Relaxed surfaces of HfInAu (F-43m)

Miller indices refer to the conventional cell with roughly a = 6.5 Å. A slab's termination, or an adsorbate's site, needn't be the most stable one. Unless it was free, the lattice is the bulk crystal's, which may come from another functional.

A (111) slab (4 Au, 4 Hf and 4 In atoms), relaxed in r2SCAN with the first 6 atoms held:
12
Lattice="4.5465 0 0 -2.2733 3.9374 0 0 0 27.9928" pbc="T T F"
In 2.273 1.312 11.212
Au 0 0 12.14
Hf 0 2.625 13.068
In 0 0 14.924
Au 0 2.625 15.853
Hf 2.273 1.312 16.781
In 0 2.625 7.702
Au 2.273 1.312 8.456
Hf 0 0 9.295
In 0 2.625 18.611
Au 2.273 1.312 19.692
Hf 0 0 20.292

A (100) slab (10 Au, 10 Hf and 10 In atoms), relaxed in r2SCAN:
30
Lattice="6.4298 0 0 0 6.4298 0 0 0 31.0744" pbc="T T F"
Au 1.607 4.822 7.833
In 3.364 0.149 8.932
In 6.281 3.066 8.932
Hf 6.351 0.078 9.189
Hf 3.293 3.137 9.189
Au 1.607 1.607 10.735
Au 4.822 4.822 10.735
In 0 0 12.336
Hf 3.215 0 12.313
Hf 0 3.215 12.313
In 3.215 3.215 12.336
Au 4.822 1.607 13.926
Au 1.607 4.822 13.925
Hf 0.001 0 15.537
In 3.216 0 15.537
Hf 3.214 3.215 15.537
In 6.429 3.215 15.537
Au 1.607 1.607 17.149
Au 4.822 4.822 17.148
In 0 0 18.738
In 3.215 3.215 18.738
Hf 3.215 0 18.761
Hf 0 3.215 18.761
Au 4.822 1.607 20.34
Au 1.607 4.822 20.34
Hf 3.293 3.293 21.885
Hf 6.351 6.351 21.885
In 6.281 3.364 22.143
In 3.364 6.281 22.143
Au 1.607 1.607 23.241

A (311) slab (8 Au, 8 Hf and 8 In atoms), relaxed in r2SCAN with the first 10 atoms held:
24
Lattice="4.5465 0 0 -2.2733 7.5396 0 0 0 30.0245" pbc="T T F"
In 2.273 6.169 11.862
Hf 2.273 0.685 12.831
Au 0 5.483 13.316
In 0 2.742 13.801
Hf 2.273 4.798 14.77
Au 2.273 2.056 15.255
In 0 6.854 15.739
Hf 0 1.371 16.709
Au 2.273 6.169 17.193
In 2.273 3.427 17.678
Au 2.273 0.568 7.57
In 0 5.436 8.029
Hf 2.273 7.53 8.954
Au 2.273 4.84 9.474
In 2.273 2.114 9.857
Hf 0 4.086 10.873
Au 0 1.362 11.383
Hf 0 5.436 18.554
Au 0 2.732 19.18
In -0.002 0.015 19.69
Hf 2.273 1.847 20.749
Hf 2.271 4.772 20.721
Au -0.002 6.496 21.019
In -0.002 3.513 22.072

A (331) slab (20 Au, 20 Hf and 20 In atoms), relaxed in r2SCAN with the first 26 atoms held:
60
Lattice="9.0931 0 0 2.2733 9.9089 0 0 0 29.7509" pbc="T T F"
Hf 4.547 1.043 11.925
Hf 9.093 1.043 11.925
In 2.273 7.823 12.663
In 6.82 7.823 12.663
Au 4.547 6.258 13.032
Au 9.093 6.258 13.032
Hf 2.273 4.694 13.4
Hf 6.82 4.694 13.4
In 2.273 1.565 14.138
In 6.82 1.565 14.138
Au 0 0 14.507
Au 4.547 0 14.507
Hf 4.547 8.344 14.875
Hf 9.093 8.344 14.875
In 4.547 5.215 15.613
In 9.093 5.215 15.613
Au 2.273 3.651 15.982
Au 6.82 3.651 15.982
Hf 4.547 2.086 16.351
Hf 9.093 2.086 16.351
In 2.273 8.866 17.088
In 6.82 8.866 17.088
Au 4.547 7.301 17.457
Au 9.093 7.301 17.457
Hf 2.273 5.737 17.826
Hf 6.82 5.737 17.826
In 2.224 6.63 8.429
In 6.874 6.608 8.471
Au 9.098 4.956 8.674
Au 4.543 5.22 8.709
Hf 2.407 3.616 8.981
Hf 6.683 3.607 8.98
Hf 9.1 1.951 9.067
In 2.452 0.513 9.404
In 6.654 0.511 9.404
Au 2.262 8.972 10.019
Au 6.837 8.851 10.117
Hf 9.127 7.337 10.366
Hf 4.515 7.406 10.396
In 4.547 4.179 11.242
In 9.092 4.172 11.272
Au 2.27 2.573 11.537
Au 6.822 2.575 11.538
In 6.86 2.536 18.512
In 2.233 2.614 18.551
Au 4.53 1.109 18.911
Au 9.108 0.955 19.005
Hf 4.656 9.428 19.289
Hf 8.977 9.437 19.28
In 4.76 6.249 20.24
In 8.872 6.251 20.24
Au 6.816 4.508 20.338
Hf 2.272 7.74 20.257
Au 2.266 4.79 20.375
Hf 4.475 3.158 20.689
Hf 9.154 3.153 20.688
In 4.551 0.393 21.842
Au 4.507 8.695 21.797
Au 9.12 8.684 21.783
In 9.069 0.538 22.019

A (210) slab (20 Au, 20 Hf and 20 In atoms), relaxed in r2SCAN:
60
Lattice="6.4298 0 0 0 14.3774 0 0 0 29.3774" pbc="T T F"
In 4.099 4.871 8.003
Au 4.772 2.272 8.264
Au 1.347 9.402 8.365
In 3.149 0.103 8.453
In 6.285 7.012 8.699
Hf 6.411 0.144 8.985
Hf 3.043 7.364 9.102
Hf 1.689 12.139 9.173
Au 4.884 12.352 9.608
Au 1.731 5.133 9.73
Hf 3.251 2.875 10.34
In 0.099 2.986 10.283
In 3.346 10.102 10.395
Hf 6.362 10.061 10.475
Au 1.681 0.715 11.036
Au 4.85 7.867 11.108
Hf 0.061 5.761 11.795
In 0.068 12.965 11.826
Hf 3.303 12.975 11.795
In 3.29 5.739 11.89
Au 4.893 3.579 12.518
Au 1.664 10.814 12.546
Hf 0.061 1.445 13.225
In 3.278 1.435 13.233
In 0.046 8.624 13.256
Hf 3.24 8.629 13.257
Au 1.641 6.468 13.993
Au 4.884 13.679 13.989
In 0.059 4.292 14.684
Hf 3.257 4.3 14.677
Hf 0.042 11.516 14.701
In 3.274 11.523 14.694
Au 1.669 2.136 15.388
Au 4.856 9.347 15.385
In 0.063 0.002 16.144
Hf 0.025 7.186 16.121
In 3.261 7.191 16.121
Hf 3.276 14.37 16.152
Au 4.879 5.002 16.831
Au 1.678 12.236 16.859
In 0.075 10.076 17.488
Hf 0.088 2.84 17.582
In 3.283 2.851 17.551
Hf 3.276 10.054 17.582
Au 4.896 0.723 18.341
Au 1.636 7.948 18.269
Hf 3.147 5.754 18.903
In 0.131 5.714 18.983
Hf 0.036 12.94 19.037
In 3.314 12.829 19.094
Au 4.946 10.682 19.647
Au 1.67 3.463 19.769
Hf 4.904 3.676 20.204
Hf 6.258 8.451 20.276
Hf 3.196 1.294 20.393
In 3.07 8.803 20.679
In 6.364 1.334 20.925
Au 4.562 6.413 21.012
Au 1.557 13.543 21.113
In 0.884 10.944 21.375
